Relaxed structures: Pnma CaZrO3(010) on P21/m ZrSe3(001)

2 cells of CaZrO3(010) on 3 of ZrSe3(001), with [001] along [100]; the film is strained by −2.1% and −2.8% in the plane and +1.7% along its normal. The learned potential PET-MAD placed the film on the substrate, for up to three pairs of terminations. DFT then relaxed up to 6 Å on each side of the interface, with the rest of the substrate held and the rest of the film rigid, and the same atoms of each slab alone.

The interface (20 Ca, 60 O, 54 Se and 38 Zr atoms), relaxed in r2SCAN+rVV10:
172
Lattice="0 5.4177 0 -11.283 0 0 0 0 60.48" pbc="T T F"
Se -10.35 2.155 6.904
Se -6.589 2.155 6.904
Se -2.828 2.155 6.904
Se -10.341 5.232 6.879
Se -6.58 5.232 6.879
Se -2.819 5.232 6.879
Zr -8.465 0.978 8.525
Zr -4.704 0.978 8.525
Zr -0.943 0.978 8.525
Se -8.462 3.69 9.512
Se -4.701 3.69 9.512
Se -0.94 3.69 9.512
Se -10.344 0.977 10.507
Se -6.583 0.977 10.507
Se -2.822 0.977 10.507
Zr -10.343 3.688 11.493
Zr -6.582 3.688 11.493
Zr -2.821 3.688 11.493
Se -8.462 2.49 13.098
Se -4.701 2.49 13.098
Se -0.94 2.49 13.098
Se -8.462 4.844 13.155
Se -4.701 4.844 13.155
Se -0.94 4.844 13.155
Se -10.343 1.056 16.334
Se -6.582 1.056 16.334
Se -2.821 1.056 16.334
Se -10.343 3.41 16.392
Se -6.582 3.41 16.392
Se -2.821 3.41 16.392
Zr -8.462 2.211 17.996
Zr -4.701 2.211 17.996
Zr -0.94 2.211 17.996
Se -8.462 4.924 18.968
Se -4.701 4.924 18.968
Se -0.94 4.924 18.968
Se -10.343 2.209 19.985
Se -6.582 2.209 19.985
Se -2.821 2.209 19.985
Zr -10.343 4.922 20.957
Zr -6.582 4.922 20.957
Zr -2.821 4.922 20.957
Se -8.462 0.66 22.619
Se -4.701 0.66 22.619
Se -0.94 0.66 22.619
Se -8.462 3.724 22.562
Se -4.701 3.724 22.562
Se -0.94 3.724 22.562
Se -10.343 2.29 25.798
Se -6.582 2.29 25.798
Se -2.821 2.29 25.798
Se -10.343 4.644 25.856
Se -6.582 4.644 25.856
Se -2.821 4.644 25.856
Zr -8.462 3.445 27.46
Zr -4.701 3.445 27.46
Zr -0.94 3.445 27.46
Se -8.461 0.745 28.432
Se -4.702 0.742 28.427
Se -0.941 0.745 28.429
Se -10.343 3.441 29.447
Se -6.58 3.438 29.448
Se -2.821 3.442 29.448
Zr -10.344 0.742 30.414
Zr -6.576 0.732 30.418
Zr -2.824 0.74 30.417
Se -8.475 4.891 31.92
Se -0.929 4.917 31.946
Se -4.697 4.936 31.975
Se -4.704 1.869 32.113
Se -8.46 1.832 32.183
Se -0.941 1.857 32.157
O -10.895 0.034 34.961
O -5.321 0.063 34.969
O -8.097 3.733 34.975
O -2.489 3.773 34.957
Ca -7.539 0.454 35.085
Ca -1.848 0.47 35.076
Ca -10.32 3.321 35.053
Ca -4.705 3.349 35.072
O -8.903 1.523 36.531
O -3.267 1.526 36.495
O -6.071 2.294 36.544
O -0.453 2.261 36.474
Zr -10.662 0.555 36.943
Zr -5.025 0.568 36.949
Zr -2.205 3.24 36.928
Zr -7.842 3.238 36.957
O -9.628 4.234 37.386
O -3.982 4.246 37.38
O -6.81 4.986 37.386
O -1.163 4.976 37.371
Ca -8.166 0.468 39.003
Ca -2.518 0.464 38.994
O -10.45 1.111 39.002
O -4.797 1.111 39.005
O -7.621 2.686 39.011
O -1.981 2.691 38.996
Ca -10.988 3.333 39.001
Ca -5.339 3.333 38.993
O -9.572 4.288 40.549
O -3.93 4.288 40.549
O -6.75 4.926 40.553
O -1.109 4.926 40.553
Zr -10.673 0.545 41.026
Zr -5.032 0.545 41.026
Zr -7.854 3.254 41.025
Zr -2.212 3.254 41.025
O -8.957 1.581 41.5
O -3.315 1.581 41.5
O -6.136 2.219 41.504
O -0.494 2.219 41.504
Ca -7.545 0.634 43.059
Ca -1.903 0.634 43.059
Ca -10.373 3.177 43.06
Ca -4.732 3.177 43.06
O -8.092 3.831 43.061
O -2.451 3.831 43.061
O -10.898 5.399 43.06
O -5.257 5.399 43.06
O -8.955 1.581 44.621
O -3.314 1.581 44.621
O -6.135 2.218 44.618
O -0.493 2.218 44.618
Zr -10.674 0.545 45.094
Zr -5.032 0.545 45.094
Zr -7.852 3.252 45.095
Zr -2.211 3.252 45.095
O -9.569 4.289 45.574
O -3.927 4.289 45.574
O -6.748 4.925 45.571
O -1.107 4.925 45.571
Ca -8.16 0.455 47.128
Ca -2.519 0.455 47.128
O -10.446 1.11 47.129
O -4.805 1.11 47.129
O -7.615 2.676 47.13
O -1.973 2.676 47.13
Ca -10.975 3.331 47.13
Ca -5.333 3.331 47.13
O -9.572 4.288 48.687
O -3.93 4.288 48.687
O -6.75 4.926 48.691
O -1.109 4.926 48.691
Zr -10.681 0.544 49.155
Zr -5.04 0.544 49.155
Zr -7.859 3.249 49.153
Zr -2.218 3.249 49.153
O -8.967 1.586 49.658
O -3.326 1.586 49.658
O -6.145 2.21 49.66
O -0.503 2.21 49.66
O -8.076 3.86 51.191
O -2.434 3.86 51.191
O -10.895 5.352 51.191
O -5.253 5.352 51.191
Ca -7.566 0.696 51.284
Ca -1.925 0.696 51.284
Ca -10.386 3.099 51.286
Ca -4.745 3.099 51.286
O -9.073 1.665 52.747
O -3.431 1.665 52.747
O -6.253 2.125 52.745
O -0.612 2.125 52.745
Zr -10.651 0.414 53.132
Zr -5.01 0.414 53.132
Zr -7.829 3.379 53.132
Zr -2.188 3.379 53.132
O -9.626 4.216 53.612
O -3.984 4.216 53.612
O -6.804 4.992 53.617
O -1.162 4.992 53.617

The strained slab of Pnma CaZrO3(010) alone (20 Ca, 60 O and 20 Zr atoms), relaxed in r2SCAN+rVV10:
100
Lattice="0 5.4177 0 -11.283 0 0 0 0 32" pbc="T T F"
O -10.943 0.072 6.67
O -5.312 0.071 6.671
O -8.128 3.716 6.67
O -2.486 3.725 6.67
Ca -7.537 0.426 6.802
Ca -1.887 0.432 6.805
Ca -10.354 3.363 6.803
Ca -4.712 3.364 6.803
O -3.267 1.504 8.242
O -6.084 2.293 8.249
O -0.448 2.286 8.241
O -8.904 1.5 8.251
Zr -10.681 0.565 8.66
Zr -5.042 0.567 8.658
Zr -7.861 3.226 8.66
Zr -2.221 3.227 8.658
O -9.653 4.227 9.072
O -4.009 4.231 9.073
O -6.832 4.981 9.075
O -1.188 4.98 9.074
Ca -8.177 0.465 10.712
Ca -2.536 0.463 10.711
O -10.462 1.103 10.716
O -4.82 1.103 10.715
O -7.641 2.689 10.716
O -1.999 2.689 10.715
Ca -10.999 3.329 10.712
Ca -5.356 3.329 10.71
O -9.587 4.285 12.264
O -3.946 4.285 12.264
O -6.766 4.923 12.268
O -1.124 4.923 12.268
Zr -10.689 0.542 12.741
Zr -5.047 0.542 12.741
Zr -7.87 3.251 12.74
Zr -2.228 3.251 12.74
O -8.973 1.578 13.215
O -3.331 1.578 13.215
O -6.152 2.216 13.219
O -0.51 2.216 13.219
Ca -7.56 0.63 14.774
Ca -1.919 0.63 14.774
Ca -10.389 3.174 14.775
Ca -4.748 3.174 14.775
O -8.108 3.827 14.775
O -2.466 3.827 14.775
O -10.914 5.395 14.775
O -5.272 5.395 14.775
O -8.971 1.577 16.336
O -3.329 1.577 16.336
O -6.15 2.215 16.333
O -0.509 2.215 16.333
Zr -10.689 0.541 16.809
Zr -5.048 0.541 16.809
Zr -7.868 3.249 16.81
Zr -2.226 3.249 16.81
O -9.584 4.286 17.288
O -3.943 4.286 17.288
O -6.764 4.921 17.286
O -1.123 4.921 17.286
Ca -8.176 0.451 18.843
Ca -2.535 0.451 18.843
O -10.462 1.107 18.844
O -4.82 1.107 18.844
O -7.63 2.672 18.845
O -1.989 2.672 18.845
Ca -10.99 3.327 18.845
Ca -5.349 3.327 18.845
O -9.587 4.285 20.402
O -3.946 4.285 20.402
O -6.766 4.923 20.406
O -1.124 4.923 20.406
Zr -10.697 0.541 20.87
Zr -5.056 0.541 20.87
Zr -7.875 3.246 20.867
Zr -2.233 3.246 20.867
O -8.983 1.583 21.373
O -3.342 1.583 21.373
O -6.161 2.207 21.375
O -0.519 2.207 21.375
O -8.091 3.856 22.906
O -2.45 3.856 22.906
O -10.91 5.349 22.905
O -5.269 5.349 22.905
Ca -7.582 0.692 22.998
Ca -1.94 0.692 22.998
Ca -10.402 3.096 23.001
Ca -4.761 3.096 23.001
O -9.089 1.661 24.461
O -3.447 1.661 24.461
O -6.269 2.122 24.46
O -0.627 2.122 24.46
Zr -10.667 0.411 24.846
Zr -5.025 0.411 24.846
Zr -7.845 3.375 24.847
Zr -2.204 3.375 24.847
O -9.641 4.212 25.327
O -4 4.212 25.327
O -6.82 4.989 25.332
O -1.178 4.989 25.332

The interface (20 Ca, 60 O, 54 Se and 38 Zr atoms), relaxed in r2SCAN+rVV10:
172
Lattice="0 5.4177 0 -11.283 0 0 0 0 60.48" pbc="T T F"
Se -10.35 2.155 7.011
Se -6.589 2.155 7.011
Se -2.828 2.155 7.011
Se -10.341 5.232 6.986
Se -6.58 5.232 6.986
Se -2.819 5.232 6.986
Zr -8.465 0.978 8.632
Zr -4.704 0.978 8.632
Zr -0.943 0.978 8.632
Se -8.462 3.69 9.619
Se -4.701 3.69 9.619
Se -0.94 3.69 9.619
Se -10.344 0.977 10.614
Se -6.583 0.977 10.614
Se -2.822 0.977 10.614
Zr -10.343 3.688 11.6
Zr -6.582 3.688 11.6
Zr -2.821 3.688 11.6
Se -8.462 2.49 13.205
Se -4.701 2.49 13.205
Se -0.94 2.49 13.205
Se -8.462 4.844 13.262
Se -4.701 4.844 13.262
Se -0.94 4.844 13.262
Se -10.343 1.056 16.441
Se -6.582 1.056 16.441
Se -2.821 1.056 16.441
Se -10.343 3.41 16.499
Se -6.582 3.41 16.499
Se -2.821 3.41 16.499
Zr -8.462 2.211 18.103
Zr -4.701 2.211 18.103
Zr -0.94 2.211 18.103
Se -8.462 4.924 19.076
Se -4.701 4.924 19.076
Se -0.94 4.924 19.076
Se -10.343 2.209 20.092
Se -6.582 2.209 20.092
Se -2.821 2.209 20.092
Zr -10.343 4.922 21.064
Zr -6.582 4.922 21.064
Zr -2.821 4.922 21.064
Se -8.462 0.66 22.726
Se -4.701 0.66 22.726
Se -0.94 0.66 22.726
Se -8.462 3.724 22.669
Se -4.701 3.724 22.669
Se -0.94 3.724 22.669
Se -10.343 2.29 25.905
Se -6.582 2.29 25.905
Se -2.821 2.29 25.905
Se -10.343 4.644 25.963
Se -6.582 4.644 25.963
Se -2.821 4.644 25.963
Zr -8.462 3.445 27.567
Zr -4.701 3.445 27.567
Zr -0.94 3.445 27.567
Se -8.468 0.734 28.544
Se -4.704 0.725 28.533
Se -0.931 0.755 28.539
Se -2.821 3.448 29.548
Se -10.341 3.448 29.559
Se -6.583 3.434 29.552
Zr -6.579 0.709 30.522
Zr -2.82 0.747 30.515
Zr -10.339 0.751 30.536
Se -4.717 1.966 32.047
Se -0.95 4.899 32.011
Se -8.394 1.93 32.133
Se -8.51 4.995 32.212
Se -4.677 5.038 32.246
Se -0.958 1.825 32.305
O -3.613 3.034 34.836
O -6.447 3.784 34.809
O -9.301 3.015 34.921
O -0.819 3.836 34.921
Zr -7.473 2.187 35.343
Zr -1.821 2.183 35.34
Zr -4.652 4.646 35.321
Zr -10.287 4.661 35.372
O -3.079 0.484 35.718
O -5.903 0.926 35.719
O -8.708 0.479 35.753
O -0.246 0.947 35.759
Ca -10.017 1.921 37.2
Ca -4.388 1.902 37.176
Ca -7.197 4.935 37.202
Ca -1.573 4.923 37.18
O -7.69 2.675 37.288
O -2.081 2.664 37.291
O -10.53 4.174 37.305
O -4.89 4.163 37.279
O -8.6 0.404 38.828
O -2.959 0.398 38.822
O -5.781 1.017 38.814
O -0.135 1.029 38.83
Zr -7.493 2.066 39.333
Zr -1.856 2.065 39.328
Zr -10.322 4.78 39.337
Zr -4.674 4.771 39.325
O -9.185 3.123 39.824
O -3.545 3.121 39.832
O -6.366 3.721 39.828
O -0.728 3.721 39.828
O -7.256 1.494 41.349
O -1.614 1.494 41.349
Ca -10.616 2.149 41.349
Ca -4.974 2.149 41.349
Ca -7.802 4.691 41.347
Ca -2.16 4.691 41.347
O -10.087 5.346 41.348
O -4.446 5.346 41.348
O -9.213 3.107 42.906
O -3.571 3.107 42.906
O -6.391 3.744 42.91
O -0.75 3.744 42.91
Zr -7.495 2.072 43.383
Zr -1.854 2.072 43.383
Zr -10.314 4.782 43.383
Zr -4.673 4.782 43.383
O -8.598 0.4 43.857
O -2.957 0.4 43.857
O -5.777 1.038 43.861
O -0.136 1.038 43.861
Ca -10.015 1.996 45.418
Ca -4.373 1.996 45.418
O -7.733 2.649 45.418
O -2.092 2.649 45.418
O -10.539 4.217 45.417
O -4.898 4.217 45.417
Ca -7.186 4.87 45.416
Ca -1.544 4.87 45.416
O -8.596 0.399 46.979
O -2.955 0.399 46.979
O -5.776 1.037 46.975
O -0.134 1.037 46.975
Zr -7.493 2.071 47.452
Zr -1.852 2.071 47.452
Zr -10.315 4.781 47.451
Zr -4.673 4.781 47.451
O -9.21 3.108 47.931
O -3.568 3.108 47.931
O -6.389 3.744 47.928
O -0.748 3.744 47.928
O -7.262 1.513 49.468
O -1.621 1.513 49.468
Ca -10.62 2.141 49.479
Ca -4.979 2.141 49.479
Ca -7.8 4.712 49.476
Ca -2.159 4.712 49.476
O -10.085 5.341 49.468
O -4.443 5.341 49.468
O -9.288 3.047 51.126
O -3.647 3.047 51.126
O -6.467 3.807 51.125
O -0.826 3.807 51.125
Zr -7.493 2.049 51.532
Zr -1.851 2.049 51.532
Zr -10.313 4.805 51.531
Zr -4.671 4.805 51.531
O -8.539 0.323 51.937
O -2.897 0.323 51.937
O -5.717 1.113 51.94
O -0.075 1.113 51.94
Ca -9.991 2.192 53.389
Ca -4.35 2.192 53.389
Ca -7.17 4.662 53.385
Ca -1.528 4.662 53.385
O -7.761 2.534 53.524
O -2.119 2.534 53.524
O -10.578 4.321 53.525
O -4.937 4.321 53.525

The strained slab of Pnma CaZrO3(010) alone (20 Ca, 60 O and 20 Zr atoms), relaxed in r2SCAN+rVV10:
100
Lattice="0 5.4177 0 -11.283 0 0 0 0 32" pbc="T T F"
O -9.25 3.03 6.656
O -3.608 3.03 6.655
O -6.429 3.797 6.656
O -0.788 3.797 6.656
Zr -7.459 2.191 7.156
Zr -1.818 2.192 7.157
Zr -10.28 4.635 7.156
Zr -4.638 4.635 7.156
O -8.71 0.482 7.544
O -3.069 0.482 7.544
O -5.889 0.926 7.543
O -0.248 0.926 7.543
Ca -10.016 1.894 8.989
Ca -4.375 1.894 8.99
Ca -7.196 4.932 8.99
Ca -1.554 4.932 8.991
O -7.698 2.672 9.096
O -2.057 2.673 9.096
O -10.519 4.153 9.095
O -4.878 4.153 9.096
O -8.594 0.397 10.628
O -2.953 0.397 10.628
O -5.773 1.011 10.624
O -0.132 1.011 10.623
Zr -7.487 2.059 11.136
Zr -1.845 2.06 11.136
Zr -10.31 4.766 11.135
Zr -4.668 4.766 11.135
O -9.174 3.117 11.636
O -3.533 3.117 11.637
O -6.355 3.71 11.636
O -0.714 3.711 11.636
O -7.246 1.487 13.153
O -1.604 1.487 13.153
Ca -10.606 2.142 13.152
Ca -4.965 2.142 13.152
Ca -7.792 4.684 13.151
Ca -2.15 4.684 13.151
O -10.078 5.339 13.152
O -4.436 5.339 13.152
O -9.203 3.099 14.71
O -3.562 3.099 14.71
O -6.382 3.737 14.714
O -0.74 3.737 14.714
Zr -7.485 2.065 15.186
Zr -1.844 2.065 15.186
Zr -10.305 4.774 15.187
Zr -4.663 4.774 15.187
O -8.588 0.393 15.661
O -2.947 0.393 15.661
O -5.767 1.03 15.665
O -0.126 1.03 15.665
Ca -10.005 1.988 17.221
Ca -4.363 1.988 17.221
O -7.723 2.642 17.221
O -2.082 2.642 17.221
O -10.53 4.21 17.221
O -4.888 4.21 17.221
Ca -7.176 4.863 17.22
Ca -1.534 4.863 17.22
O -8.586 0.392 18.782
O -2.945 0.392 18.782
O -5.766 1.029 18.779
O -0.124 1.029 18.779
Zr -7.484 2.064 19.256
Zr -1.842 2.064 19.256
Zr -10.305 4.774 19.255
Zr -4.663 4.774 19.255
O -9.2 3.1 19.734
O -3.558 3.1 19.734
O -6.38 3.736 19.732
O -0.738 3.736 19.732
O -7.252 1.506 21.271
O -1.611 1.506 21.271
Ca -10.61 2.134 21.282
Ca -4.969 2.134 21.282
Ca -7.79 4.705 21.28
Ca -2.149 4.705 21.28
O -10.075 5.334 21.271
O -4.433 5.334 21.271
O -9.278 3.04 22.93
O -3.637 3.04 22.93
O -6.458 3.799 22.929
O -0.816 3.799 22.929
Zr -7.483 2.041 23.336
Zr -1.841 2.041 23.336
Zr -10.303 4.798 23.335
Zr -4.662 4.798 23.335
O -8.529 0.315 23.741
O -2.887 0.315 23.741
O -5.707 1.106 23.744
O -0.066 1.106 23.744
Ca -9.981 2.184 25.193
Ca -4.34 2.184 25.193
Ca -7.16 4.655 25.188
Ca -1.518 4.655 25.188
O -7.751 2.527 25.328
O -2.11 2.527 25.328
O -10.569 4.314 25.328
O -4.927 4.314 25.328
